Relaxed structures from a DFT study of Sc on Mo's site at the 1/2⟨111⟩ screw dislocation in Mo (Im-3m)

They can include metastable forms and reference structures, such as a clean host or a free molecule. Learned potentials proposed many of the starting structures, and made any amorphous part.

The defect in the dipole's cell (Mo692Sc), relaxed in PBEsol with the first 510 atoms held:
693
Lattice="26.8772 -24.396 1.3538 26.8772 24.396 -1.3538 0 0 8.1315" pbc="T T T"
Mo 27.551 21.079 -1.038
Mo 14.741 12.197 -0.55
Mo 18.612 9.994 -0.378
Mo 18.611 14.401 -0.379
Mo 18.619 5.584 -0.28
Mo 22.465 7.778 -0.258
Mo 26.304 9.98 -0.275
Mo 22.466 12.197 -0.3
Mo 26.304 14.414 -0.275
Mo 22.464 16.616 -0.258
Mo 30.125 16.645 -0.294
Mo 30.104 3.303 -0.164
Mo 26.291 5.543 -0.197
Mo 26.291 18.851 -0.195
Mo 30.104 21.093 -0.162
Mo 18.591 1.157 -0.052
Mo 9.552 3.385 -0.087
Mo 22.445 3.35 -0.132
Mo 26.25 1.105 -0.048
Mo 26.25 23.29 -0.046
Mo 9.573 7.785 0.066
Mo 33.864 -3.379 0.217
Mo 18.54 -3.298 0.217
Mo 37.721 -1.165 0.218
Mo 14.756 -1.093 0.219
Mo 46.767 -3.369 0.291
Mo 13.46 5.582 0.335
Mo 13.452 9.99 0.295
Mo 42.921 -1.168 0.367
Mo 4.481 -1.073 0.375
Mo 50.574 -1.123 0.409
Mo 46.715 1.072 0.525
Mo 8.275 1.167 0.533
Mo 17.328 7.789 0.514
Mo 17.321 12.197 0.467
Mo 37.745 -9.991 0.606
Mo 37.737 -5.582 0.565
Mo 4.43 3.369 0.609
Mo 21.183 9.991 0.593
Mo 25.027 12.197 0.622
Mo 21.183 14.403 0.593
Mo 28.854 14.42 0.602
Mo 13.476 1.164 0.683
Mo 17.332 3.379 0.684
Mo 28.844 5.531 0.683
Mo 21.181 5.573 0.682
Mo 25.023 7.767 0.661
Mo 25.022 16.627 0.661
Mo 21.18 18.821 0.681
Mo 28.843 18.864 0.685
Mo 41.624 -7.786 0.834
Mo 10.882 -3.336 0.824
Mo 28.804 1.088 0.845
Mo 24.998 3.333 0.777
Mo 8.274 5.585 0.841
Mo 24.997 21.062 0.779
Mo 24.946 -1.106 0.948
Mo 21.143 1.14 0.86
Mo 28.752 -3.35 1.032
Mo 41.644 -3.385 0.987
Mo 32.605 -1.158 0.952
Mo 17.288 -1.068 1.019
Mo 24.905 -18.852 1.096
Mo 45.495 -5.585 1.072
Mo 24.905 -5.544 1.097
Mo 21.092 -3.304 1.065
Mo 12.16 3.405 1.129
Mo 12.16 7.783 1.13
Mo 32.578 -18.811 1.182
Mo 28.732 -16.617 1.158
Mo 24.893 -14.415 1.175
Mo 28.731 -12.198 1.2
Mo 24.893 -9.98 1.175
Mo 21.071 -7.75 1.196
Mo 28.732 -7.779 1.159
Mo 32.578 -5.584 1.18
Mo 49.321 -3.351 1.222
Mo 7.031 -1.067 1.238
Mo 32.585 -14.402 1.279
Mo 32.585 -9.994 1.279
Mo 36.428 -3.385 1.264
Mo 45.468 -1.158 1.301
Mo 16.033 9.992 1.327
Mo 16.033 14.403 1.326
Mo 36.455 -12.198 1.45
Mo 36.449 -7.785 1.418
Mo 13.438 -3.337 1.432
Mo 3.176 1.141 1.397
Mo 49.269 1.088 1.41
Mo 16.046 5.584 1.418
Mo 19.9 7.787 1.502
Mo 23.747 9.985 1.53
Mo 19.897 12.197 1.456
Mo 27.58 12.197 1.513
Mo 23.747 14.409 1.53
Mo 19.899 16.607 1.502
Mo 31.394 18.871 1.538
Mo 40.328 -9.991 1.648
Mo 10.846 1.166 1.581
Mo 6.988 3.379 1.576
Mo 19.891 3.368 1.649
Mo 23.737 5.558 1.61
Mo 27.576 7.757 1.552
Mo 27.576 16.637 1.553
Mo 23.736 18.836 1.611
Mo 40.336 -5.583 1.687
Mo 31.358 1.073 1.729
Mo 16.045 1.166 1.726
Mo 27.551 3.316 1.671
Mo 27.551 21.079 1.672
Mo 27.5 -23.273 1.845
Mo 27.5 -1.123 1.845
Mo 23.697 1.122 1.766
Mo 23.645 -21.079 1.938
Mo 44.204 -7.79 1.866
Mo 23.645 -3.317 1.94
Mo 35.151 -1.167 1.885
Mo 19.838 -1.074 1.882
Mo 10.861 5.582 1.923
Mo 27.46 -18.837 2
Mo 27.46 -5.559 2.001
Mo 31.305 -3.369 1.962
Mo 44.208 -3.379 2.035
Mo 5.78 -3.297 2.04
Mo 40.35 -1.167 2.029
Mo 9.564 -1.092 2.039
Mo 23.621 -16.638 2.058
Mo 31.297 -16.608 2.109
Mo 27.449 -14.409 2.081
Mo 23.616 -12.198 2.098
Mo 27.449 -9.986 2.081
Mo 23.62 -7.758 2.059
Mo 31.297 -7.788 2.109
Mo 19.802 -5.525 2.075
Mo 15.989 -3.308 2.129
Mo 31.3 -12.198 2.155
Mo 35.15 -5.585 2.193
Mo 1.927 -1.089 2.201
Mo 48.02 -1.142 2.214
Mo 14.747 7.785 2.193
Mo 14.741 12.197 2.161
Mo 35.164 -14.403 2.285
Mo 35.163 -9.993 2.284
Mo 51.823 1.105 2.303
Mo 5.729 1.157 2.31
Mo 14.768 3.384 2.347
Mo 18.612 9.994 2.332
Mo 18.611 14.401 2.332
Mo 47.969 3.303 2.419
Mo 18.619 5.584 2.431
Mo 26.304 9.98 2.436
Mo 22.466 12.197 2.411
Mo 26.304 14.414 2.436
Mo 30.125 16.645 2.417
Mo 39.037 -12.198 2.483
Mo 39.036 -7.784 2.481
Mo 39.037 -3.406 2.482
Mo 12.159 -1.109 2.486
Mo 30.104 3.303 2.546
Mo 26.291 5.543 2.514
Mo 22.465 7.778 2.452
Mo 22.464 16.616 2.452
Mo 26.291 18.851 2.515
Mo 30.104 21.093 2.549
Mo 9.552 3.385 2.624
Mo 22.445 3.35 2.579
Mo 26.25 1.105 2.663
Mo 18.591 1.157 2.659
Mo 26.25 23.29 2.665
Mo 26.199 -21.062 2.832
Mo 42.922 -5.586 2.769
Mo 8.331 -3.307 2.838
Mo 26.198 -3.333 2.834
Mo 22.392 -1.089 2.766
Mo 30.053 -1.141 2.751
Mo 9.573 7.785 2.777
Mo 22.353 -18.865 2.926
Mo 30.016 -18.822 2.929
Mo 26.174 -16.628 2.949
Mo 26.174 -7.768 2.95
Mo 30.016 -5.574 2.929
Mo 22.352 -5.531 2.928
Mo 33.864 -3.379 2.928
Mo 18.54 -3.298 2.928
Mo 37.721 -1.165 2.929
Mo 14.756 -1.093 2.93
Mo 30.013 -14.404 3.018
Mo 26.17 -12.198 2.989
Mo 22.342 -9.975 3.01
Mo 30.013 -9.992 3.018
Mo 46.767 -3.369 3.001
Mo 13.46 5.582 3.046
Mo 13.452 9.99 3.005
Mo 33.869 -16.606 3.099
Mo 33.875 -12.198 3.144
Mo 33.869 -7.79 3.097
Mo 42.921 -1.168 3.078
Mo 4.481 -1.073 3.086
Mo 50.574 -1.123 3.12
Mo 46.715 1.072 3.236
Mo 8.275 1.167 3.243
Mo 17.328 7.789 3.224
Mo 17.321 12.197 3.178
Mo 37.745 -14.406 3.317
Mo 37.745 -9.991 3.316
Mo 37.737 -5.582 3.276
Mo 4.43 3.369 3.32
Mo 21.183 9.991 3.303
Mo 25.027 12.197 3.332
Mo 21.183 14.403 3.303
Mo 28.854 14.42 3.313
Mo 13.476 1.164 3.394
Mo 17.332 3.379 3.394
Mo 28.844 5.531 3.393
Mo 21.181 5.573 3.393
Mo 25.023 7.767 3.371
Mo 25.022 16.627 3.372
Mo 21.18 18.821 3.392
Mo 28.844 18.864 3.396
Mo 41.624 -7.786 3.545
Mo 10.882 -3.336 3.535
Mo 24.998 3.333 3.488
Mo 24.997 21.062 3.489
Mo 21.143 1.14 3.571
Mo 28.804 1.088 3.556
Mo 8.274 5.585 3.552
Mo 28.753 -21.045 3.743
Mo 28.752 -3.35 3.743
Mo 41.644 -3.385 3.697
Mo 32.605 -1.158 3.663
Mo 17.288 -1.068 3.73
Mo 24.946 -1.106 3.658
Mo 24.905 -18.852 3.806
Mo 45.495 -5.585 3.782
Mo 24.905 -5.544 3.808
Mo 21.092 -3.304 3.775
Mo 12.16 3.405 3.839
Mo 12.16 7.783 3.84
Mo 32.578 -18.811 3.893
Mo 28.732 -16.617 3.869
Mo 24.893 -14.415 3.885
Mo 28.731 -12.198 3.911
Mo 24.893 -9.98 3.886
Mo 21.071 -7.75 3.906
Mo 28.732 -7.779 3.869
Mo 32.578 -5.584 3.891
Mo 49.321 -3.351 3.932
Mo 7.031 -1.067 3.949
Mo 32.585 -14.402 3.989
Mo 32.585 -9.994 3.989
Mo 36.429 -3.385 3.975
Mo 45.468 -1.158 4.011
Mo 16.033 9.992 4.037
Mo 16.033 14.403 4.036
Mo 36.449 -7.785 4.129
Mo 13.438 -3.337 4.143
Mo 3.176 1.141 4.108
Mo 49.269 1.088 4.12
Mo 16.046 5.584 4.129
Mo 36.455 -12.198 4.161
Mo 19.9 7.787 4.213
Mo 23.747 9.985 4.24
Mo 19.897 12.197 4.166
Mo 27.58 12.197 4.223
Mo 23.747 14.409 4.24
Mo 19.899 16.607 4.212
Mo 31.394 18.871 4.248
Mo 10.846 1.166 4.292
Mo 6.988 3.379 4.286
Mo 23.737 5.558 4.321
Mo 27.576 7.757 4.262
Mo 27.576 16.637 4.264
Mo 23.736 18.836 4.321
Mo 40.328 -9.991 4.359
Mo 40.336 -5.583 4.398
Mo 31.358 1.073 4.439
Mo 16.045 1.166 4.437
Mo 27.551 3.316 4.381
Mo 19.891 3.368 4.359
Mo 27.551 21.079 4.383
Mo 23.697 1.122 4.476
Mo 27.5 -23.273 4.556
Mo 23.645 -21.079 4.649
Mo 44.204 -7.79 4.576
Mo 35.151 -1.167 4.596
Mo 19.838 -1.074 4.593
Mo 27.5 -1.123 4.556
Mo 10.861 5.582 4.634
Mo 27.46 -18.837 4.71
Mo 27.46 -5.559 4.711
Mo 31.305 -3.369 4.673
Mo 44.209 -3.379 4.746
Mo 23.645 -3.317 4.651
Mo 40.351 -1.167 4.739
Mo 9.564 -1.092 4.749
Mo 23.621 -16.638 4.768
Mo 31.297 -16.608 4.82
Mo 27.449 -14.409 4.792
Mo 23.616 -12.198 4.809
Mo 27.449 -9.986 4.792
Mo 23.62 -7.758 4.77
Mo 31.297 -7.788 4.819
Mo 19.802 -5.525 4.785
Mo 5.78 -3.298 4.751
Mo 15.989 -3.308 4.839
Mo 31.3 -12.198 4.865
Mo 35.15 -5.585 4.903
Mo 1.927 -1.089 4.911
Mo 48.02 -1.142 4.924
Mo 14.747 7.785 4.903
Mo 14.741 12.197 4.871
Mo 35.164 -14.403 4.996
Mo 35.163 -9.993 4.995
Mo 51.823 1.105 5.013
Mo 5.729 1.157 5.021
Mo 18.612 9.994 5.043
Mo 18.611 14.401 5.042
Mo 47.969 3.303 5.129
Mo 14.768 3.384 5.058
Mo 18.619 5.584 5.141
Mo 26.304 9.98 5.146
Mo 22.466 12.197 5.121
Mo 26.304 14.414 5.146
Mo 30.125 16.645 5.127
Mo 39.037 -12.198 5.193
Mo 39.036 -7.784 5.192
Mo 39.037 -3.406 5.193
Mo 12.159 -1.109 5.196
Mo 26.291 5.543 5.224
Mo 22.465 7.778 5.163
Mo 22.464 16.616 5.163
Mo 26.291 18.851 5.226
Mo 30.104 3.303 5.257
Mo 9.552 3.385 5.334
Mo 22.445 3.35 5.289
Mo 30.104 21.093 5.259
Mo 26.25 1.105 5.373
Mo 18.591 1.157 5.369
Mo 26.25 23.29 5.375
Mo 26.199 -21.062 5.543
Mo 42.922 -5.586 5.48
Mo 8.331 -3.307 5.549
Mo 26.198 -3.333 5.544
Mo 22.392 -1.089 5.476
Mo 30.053 -1.141 5.462
Mo 9.573 7.785 5.487
Mo 22.353 -18.865 5.636
Mo 30.016 -18.822 5.64
Mo 30.016 -5.574 5.639
Mo 22.352 -5.531 5.639
Mo 33.864 -3.379 5.638
Mo 18.54 -3.298 5.638
Mo 37.721 -1.164 5.639
Mo 14.756 -1.093 5.64
Mo 26.174 -16.628 5.66
Mo 30.013 -14.404 5.729
Mo 26.17 -12.198 5.7
Mo 22.342 -9.975 5.72
Mo 30.013 -9.992 5.729
Mo 26.174 -7.768 5.661
Mo 46.767 -3.369 5.712
Mo 13.452 9.99 5.716
Mo 33.869 -16.606 5.809
Mo 33.869 -7.79 5.808
Mo 42.921 -1.168 5.788
Mo 4.481 -1.073 5.796
Mo 50.574 -1.123 5.83
Mo 13.46 5.582 5.756
Mo 33.875 -12.198 5.854
Mo 46.715 1.072 5.946
Mo 17.328 7.789 5.935
Mo 17.321 12.197 5.888
Mo 37.745 -14.406 6.027
Mo 37.745 -9.991 6.027
Mo 37.737 -5.582 5.986
Mo 8.275 1.167 5.954
Mo 4.43 3.369 6.03
Mo 21.183 9.991 6.014
Mo 25.027 12.197 6.043
Mo 21.183 14.403 6.014
Mo 28.854 14.42 6.024
Mo 13.476 1.164 6.105
Mo 17.332 3.379 6.105
Mo 28.844 5.531 6.104
Mo 21.181 5.573 6.103
Mo 25.023 7.767 6.082
Mo 25.022 16.627 6.083
Mo 21.18 18.821 6.103
Mo 28.844 18.864 6.107
Mo 10.882 -3.336 6.245
Mo 24.998 3.333 6.198
Mo 24.997 21.062 6.2
Mo 41.624 -7.786 6.255
Mo 21.143 1.14 6.281
Mo 28.804 1.088 6.266
Mo 8.274 5.585 6.262
Mo 41.644 -3.385 6.408
Mo 32.605 -1.158 6.374
Mo 17.288 -1.068 6.44
Mo 24.946 -1.106 6.369
Mo 28.753 -21.045 6.454
Mo 24.905 -18.852 6.517
Mo 45.495 -5.585 6.493
Mo 24.905 -5.544 6.518
Mo 28.752 -3.35 6.453
Mo 21.092 -3.304 6.486
Mo 32.578 -18.811 6.603
Mo 28.732 -16.617 6.579
Mo 24.893 -14.415 6.596
Mo 28.731 -12.198 6.621
Mo 24.893 -9.98 6.596
Mo 21.071 -7.75 6.617
Mo 28.732 -7.779 6.58
Mo 32.578 -5.584 6.601
Mo 49.321 -3.351 6.643
Mo 12.16 3.405 6.55
Mo 12.16 7.783 6.551
Mo 32.585 -14.402 6.7
Mo 32.585 -9.994 6.7
Mo 36.428 -3.385 6.685
Mo 45.468 -1.158 6.722
Mo 7.031 -1.067 6.659
Mo 16.033 9.992 6.748
Mo 16.033 14.403 6.747
Mo 36.449 -7.785 6.839
Mo 3.176 1.141 6.819
Mo 49.269 1.088 6.83
Mo 16.046 5.584 6.839
Mo 36.455 -12.198 6.871
Mo 13.438 -3.337 6.854
Mo 19.9 7.787 6.924
Mo 19.897 12.197 6.877
Mo 27.58 12.197 6.934
Mo 19.899 16.607 6.923
Mo 10.846 1.166 7.003
Mo 6.988 3.379 6.997
Mo 23.737 5.558 7.032
Mo 27.576 7.757 6.973
Mo 23.747 9.985 6.951
Mo 23.747 14.409 6.951
Mo 27.576 16.637 6.974
Mo 23.736 18.836 7.032
Mo 31.394 18.871 6.959
Mo 40.328 -9.991 7.069
Mo 40.336 -5.583 7.108
Mo 31.358 1.073 7.149
Mo 16.045 1.166 7.148
Mo 27.551 3.316 7.092
Mo 19.891 3.368 7.07
Mo 23.697 1.122 7.187
Mo 27.5 -23.273 7.266
Mo 44.204 -7.79 7.287
Mo 35.152 -1.167 7.306
Mo 19.838 -1.074 7.304
Mo 27.5 -1.123 7.266
Mo 10.861 5.582 7.345
Mo 23.645 -21.079 7.359
Mo 27.46 -18.837 7.421
Mo 27.46 -5.559 7.421
Mo 31.305 -3.369 7.383
Mo 23.645 -3.317 7.361
Mo 40.351 -1.167 7.449
Mo 23.621 -16.638 7.479
Mo 31.297 -16.608 7.53
Mo 27.449 -14.409 7.502
Mo 23.616 -12.198 7.519
Mo 27.449 -9.986 7.502
Mo 23.62 -7.758 7.48
Mo 31.297 -7.788 7.529
Mo 19.802 -5.525 7.496
Mo 44.209 -3.379 7.457
Mo 5.78 -3.297 7.462
Mo 15.989 -3.308 7.55
Mo 9.564 -1.092 7.46
Mo 31.3 -12.198 7.575
Mo 35.15 -5.585 7.614
Mo 1.927 -1.089 7.622
Mo 48.02 -1.142 7.634
Mo 14.747 7.785 7.614
Mo 35.164 -14.403 7.705
Mo 35.163 -9.993 7.705
Mo 51.823 1.105 7.724
Mo 5.729 1.157 7.732
Mo 47.969 3.303 7.84
Mo 14.768 3.384 7.769
Mo 39.037 -12.198 7.903
Mo 39.036 -7.784 7.902
Mo 39.037 -3.406 7.904
Mo 12.159 -1.109 7.907
Mo 42.922 -5.586 8.191
Mo 22.392 -1.089 8.187
Mo 30.053 -1.141 8.172
Mo 26.199 -21.062 8.253
Mo 22.353 -18.865 8.346
Mo 30.016 -5.574 8.349
Mo 22.352 -5.531 8.349
Mo 8.33 -3.307 8.26
Mo 26.198 -3.333 8.254
Mo 30.016 -18.822 8.35
Mo 26.174 -16.628 8.37
Mo 30.013 -14.404 8.439
Mo 26.17 -12.198 8.41
Mo 22.342 -9.975 8.43
Mo 30.013 -9.992 8.439
Mo 26.174 -7.768 8.371
Mo 33.869 -16.606 8.519
Mo 33.869 -7.79 8.518
Mo 33.875 -12.198 8.564
Mo 37.745 -14.406 8.737
Mo 28.753 -21.045 9.164
Mo 37.739 12.231 -0.597
Mo 33.936 9.976 -0.435
Mo 33.944 14.42 -0.444
Mo 30.124 7.75 -0.295
Mo 30.126 12.197 -0.336
Mo 44.132 5.525 -0.096
Mo 40.316 3.331 0.077
Mo 40.306 7.769 0.151
Mo 40.308 12.198 0.165
Mo 36.492 14.412 0.344
Mo 36.493 5.547 0.403
Mo 36.486 9.981 0.356
Mo 14.708 -5.543 0.492
Mo 32.668 7.749 0.539
Mo 32.669 12.198 0.497
Mo 32.67 16.647 0.539
Mo 14.711 -9.974 0.558
Mo 28.854 9.975 0.602
Mo 10.887 -7.769 0.748
Mo 36.44 1.089 0.682
Mo 32.656 3.296 0.683
Mo 46.68 5.524 0.719
Mo 42.868 3.303 0.774
Mo 42.859 7.748 0.923
Mo 7.065 -5.525 0.996
Mo 39.037 1.107 1.126
Mo 39.041 5.543 1.132
Mo 21.073 -16.646 1.193
Mo 21.071 -12.197 1.236
Mo 39.029 9.986 1.178
Mo 17.249 -14.42 1.337
Mo 17.255 -9.975 1.345
Mo 17.254 -5.527 1.259
Mo 35.206 7.756 1.343
Mo 35.205 12.199 1.31
Mo 35.214 16.643 1.336
Mo 31.396 9.973 1.45
Mo 13.434 -7.767 1.507
Mo 35.205 3.302 1.483
Mo 31.394 5.524 1.537
Mo 31.4 14.422 1.45
Mo 41.634 1.087 1.57
Mo 45.419 3.295 1.569
Mo 9.613 -5.542 1.762
Mo 41.584 5.539 1.85
Mo 41.596 9.98 1.903
Mo 37.756 7.758 2.11
Mo 37.755 12.21 2.096
Mo 19.804 -14.423 2.162
Mo 19.797 -9.974 2.163
Mo 37.757 3.333 2.174
Mo 15.984 -12.19 2.31
Mo 15.982 -7.755 2.277
Mo 33.944 5.525 2.349
Mo 33.94 9.976 2.273
Mo 33.945 14.421 2.264
Mo 44.166 1.065 2.373
Mo 30.123 7.748 2.415
Mo 30.125 12.199 2.373
Mo 12.164 -9.976 2.487
Mo 12.16 -5.555 2.483
Mo 33.907 1.065 2.592
Mo 44.13 5.525 2.617
Mo 40.317 3.333 2.79
Mo 40.318 7.758 2.856
Mo 22.343 -14.42 3.007
Mo 18.528 -16.645 3.068
Mo 18.527 -12.2 3.112
Mo 18.527 -7.748 3.072
Mo 36.489 5.539 3.116
Mo 36.478 9.982 3.064
Mo 36.488 14.418 3.057
Mo 14.708 -5.541 3.201
Mo 32.669 12.196 3.21
Mo 14.709 -9.978 3.265
Mo 32.669 7.751 3.252
Mo 28.854 9.975 3.313
Mo 32.669 16.648 3.251
Mo 36.44 1.088 3.394
Mo 32.654 3.295 3.395
Mo 46.68 5.524 3.428
Mo 10.884 -7.768 3.456
Mo 42.868 3.302 3.483
Mo 42.868 7.756 3.624
Mo 7.066 -5.527 3.706
Mo 39.038 1.107 3.833
Mo 39.032 5.543 3.834
Mo 39.045 9.986 3.789
Mo 21.074 -16.647 3.905
Mo 21.072 -12.196 3.948
Mo 17.257 -14.42 4.048
Mo 17.254 -5.527 3.97
Mo 35.214 7.749 4.044
Mo 35.213 12.206 4.012
Mo 35.215 16.641 4.045
Mo 17.252 -9.975 4.058
Mo 13.441 -12.186 4.225
Mo 13.435 -7.769 4.22
Mo 35.206 3.303 4.192
Mo 31.394 5.524 4.246
Mo 31.393 9.973 4.159
Mo 31.4 14.422 4.16
Mo 41.634 1.089 4.282
Mo 45.418 3.296 4.281
Mo 9.613 -5.54 4.475
Mo 41.58 5.547 4.563
Mo 41.588 9.981 4.611
Mo 37.767 7.769 4.815
Mo 37.765 12.198 4.803
Mo 19.8 -14.423 4.871
Mo 19.797 -9.973 4.872
Mo 37.758 3.331 4.887
Mo 15.991 -12.198 5.011
Mo 15.983 -7.754 4.986
Mo 33.947 9.976 4.983
Mo 33.942 14.422 4.977
Mo 44.167 1.064 5.083
Mo 33.941 5.524 5.061
Mo 30.123 7.749 5.127
Mo 30.126 12.198 5.085
Mo 12.155 -9.975 5.189
Mo 12.161 -5.555 5.192
Mo 33.908 1.066 5.303
Mo 44.131 5.527 5.325
Mo 40.315 3.334 5.498
Mo 40.334 7.737 5.548
Mo 22.343 -14.42 5.718
Mo 18.529 -16.647 5.78
Mo 18.528 -12.198 5.824
Mo 18.526 -7.749 5.784
Mo 36.486 5.535 5.824
Mo 36.444 9.981 5.762
Mo 36.485 14.422 5.764
Mo 14.707 -5.543 5.914
Mo 32.672 12.197 5.918
Mo 14.704 -9.985 5.978
Mo 32.671 7.75 5.959
Mo 28.851 9.975 6.024
Mo 32.671 16.647 5.96
Mo 36.44 1.09 6.104
Mo 32.656 3.296 6.105
Mo 46.681 5.524 6.139
Mo 10.885 -7.766 6.169
Mo 42.866 3.307 6.193
Mo 42.864 7.754 6.34
Mo 7.066 -5.527 6.418
Mo 39.038 1.106 6.545
Mo 39.036 5.547 6.549
Sc 39.037 9.984 6.549
Mo 21.073 -16.646 6.614
Mo 21.07 -12.198 6.658
Mo 17.255 -5.525 6.68
Mo 35.209 12.201 6.727
Mo 17.262 -14.42 6.756
Mo 17.253 -9.977 6.766
Mo 35.21 7.754 6.759
Mo 35.218 16.637 6.757
Mo 13.458 -12.165 6.919
Mo 13.433 -7.77 6.928
Mo 35.208 3.308 6.903
Mo 31.4 9.973 6.869
Mo 31.399 14.423 6.871
Mo 41.634 1.089 6.991
Mo 45.418 3.296 6.991
Mo 31.393 5.524 6.958
Mo 9.613 -5.543 7.185
Mo 41.587 5.535 7.274
Mo 41.63 9.981 7.337
Mo 19.797 -14.423 7.583
Mo 19.798 -9.973 7.583
Mo 37.759 3.335 7.598
Mo 37.74 7.737 7.55
Mo 15.988 -12.195 7.727
Mo 15.979 -7.759 7.697
Mo 44.166 1.066 7.792
Mo 33.943 5.526 7.772
Mo 12.159 -9.98 7.903
Mo 12.16 -5.554 7.904
Mo 33.907 1.064 8.013
Mo 22.346 -14.42 8.428
Mo 18.526 -16.646 8.492
Mo 18.525 -12.199 8.535
Mo 18.526 -7.749 8.494
